Relaxed structures: P63/mmc Ti(0001) on P4/nmm LiOH(001)

5 cells of Ti(0001) on 3 of LiOH(001), with [1-100] along [110]; the film is strained by +1.5% and −2.3% in the plane and +0.2% along its normal. The learned potential PET-MAD placed the film on the substrate, for up to three pairs of terminations. DFT then relaxed up to 6 Å on each side of the interface, with the rest of the substrate held and the rest of the film rigid, and the same atoms of each slab alone.

The interface (H30Li30O30Ti25), relaxed in r2SCAN+rVV10:
115
Lattice="3.5046 3.5046 0 -7.0091 3.5046 0 0 0 44.8" pbc="T T F"
H -0.001 1.744 7.271
H -3.505 5.248 7.271
H -0.001 5.248 7.271
O 0.003 1.748 8.227
O -3.501 5.253 8.227
O 0.003 5.253 8.227
Li -1.751 1.75 9.066
Li -3.503 3.501 9.068
Li 0.002 3.501 9.068
Li -5.255 5.254 9.066
Li -1.751 5.254 9.066
Li -3.503 7.006 9.068
O -5.253 3.502 9.91
O -1.749 3.502 9.91
O 1.756 3.502 9.91
H -5.268 3.493 10.87
H -1.763 3.493 10.87
H 1.742 3.493 10.87
H -0.009 1.746 11.346
H -3.513 5.251 11.346
H -0.009 5.251 11.346
O -3.505 1.752 12.306
O 0 1.752 12.306
O -3.505 5.257 12.306
Li 0 0 13.148
Li -1.752 1.752 13.148
Li 1.752 1.752 13.148
Li -3.505 3.505 13.148
Li 0 3.505 13.148
Li -1.752 5.257 13.148
O -5.257 3.505 13.991
O -1.752 3.505 13.991
O 1.752 3.505 13.991
H -5.257 3.505 14.954
H -1.752 3.505 14.954
H 1.752 3.505 14.954
H -3.505 1.752 15.429
H 0 1.752 15.429
H -3.505 5.257 15.429
O -3.505 1.752 16.393
O 0 1.752 16.393
O -3.505 5.257 16.393
Li 0 0 17.235
Li -1.752 1.752 17.235
Li 1.752 1.752 17.235
Li -3.505 3.505 17.235
Li 0 3.505 17.235
Li -1.752 5.257 17.235
O -5.257 3.505 18.077
O -1.752 3.505 18.077
O 1.752 3.505 18.077
H -5.257 3.505 19.041
H -1.752 3.505 19.041
H 1.752 3.505 19.041
H -3.505 1.752 19.515
H 0 1.752 19.515
H -3.505 5.257 19.515
O -3.505 1.752 20.479
O 0 1.752 20.479
O -3.505 5.257 20.479
Li 0 0 21.321
Li -1.752 1.752 21.321
Li 1.752 1.752 21.321
Li -3.505 3.505 21.321
Li 0 3.505 21.321
Li -1.752 5.257 21.321
O -5.257 3.505 22.164
O -1.752 3.505 22.164
O 1.752 3.505 22.164
H -5.287 3.53 23.124
H -1.731 3.457 23.123
H 1.747 3.521 23.124
H 0.077 1.779 23.533
H -0.322 5.276 23.64
H -3.505 5.21 23.679
O -0.006 1.752 24.489
O -3.556 5.246 24.639
O -0.15 5.277 24.586
Li -1.809 1.718 25.249
Li -3.466 3.481 25.346
Li 3.406 3.527 25.328
Li 1.689 1.826 25.426
Li -0.057 3.507 25.378
Li -1.85 5.206 25.595
O -1.754 3.354 26.167
O 1.725 3.583 26.266
O -5.541 3.671 26.372
H -4.768 3.453 26.967
H -3.538 3.289 27.759
H 0.085 2.252 27.866
Ti -1.629 2.989 27.953
Ti 1.403 3.541 28.065
Ti -6.319 4.053 28.294
Ti -3.565 4.811 28.873
Ti -0.779 5.46 28.861
Ti -2.596 1.451 30.733
Ti 0.114 2.24 30.754
Ti 2.841 2.992 30.769
Ti -4.98 3.586 30.838
Ti -2.025 4.151 30.869
Ti 0.601 0.625 33.079
Ti -1.502 2.728 33.079
Ti 1.302 3.429 33.079
Ti -3.604 4.831 33.079
Ti -0.801 5.532 33.079
Ti -2.729 1.51 35.441
Ti 0.074 2.211 35.441
Ti 2.878 2.912 35.441
Ti -4.832 3.613 35.441
Ti -2.028 4.314 35.441
Ti 0.577 0.611 37.616
Ti -1.526 2.714 37.616
Ti 1.278 3.415 37.616
Ti -3.629 4.817 37.616
Ti -0.825 5.518 37.616

The strained slab of P63/mmc Ti(0001) alone (Ti25), relaxed in r2SCAN+rVV10:
25
Lattice="3.5046 3.5046 0 -7.0091 3.5046 0 0 0 22.4" pbc="T T F"
Ti -1.532 2.651 6.664
Ti 1.272 3.352 6.664
Ti -6.438 4.053 6.664
Ti -3.634 4.754 6.664
Ti -0.831 5.455 6.664
Ti -2.77 1.424 8.828
Ti 0.033 2.124 8.828
Ti -4.873 3.526 8.828
Ti -2.069 4.227 8.828
Ti -4.172 6.33 8.828
Ti -1.522 2.663 11.198
Ti 1.282 3.364 11.198
Ti -6.428 4.065 11.198
Ti -3.625 4.766 11.198
Ti -0.821 5.467 11.198
Ti -2.749 1.445 13.56
Ti 0.054 2.146 13.56
Ti -4.852 3.548 13.56
Ti -2.049 4.249 13.56
Ti -4.151 6.352 13.56
Ti -1.546 2.649 15.734
Ti 1.257 3.35 15.734
Ti -6.453 4.051 15.734
Ti -3.649 4.752 15.734
Ti -0.845 5.453 15.734
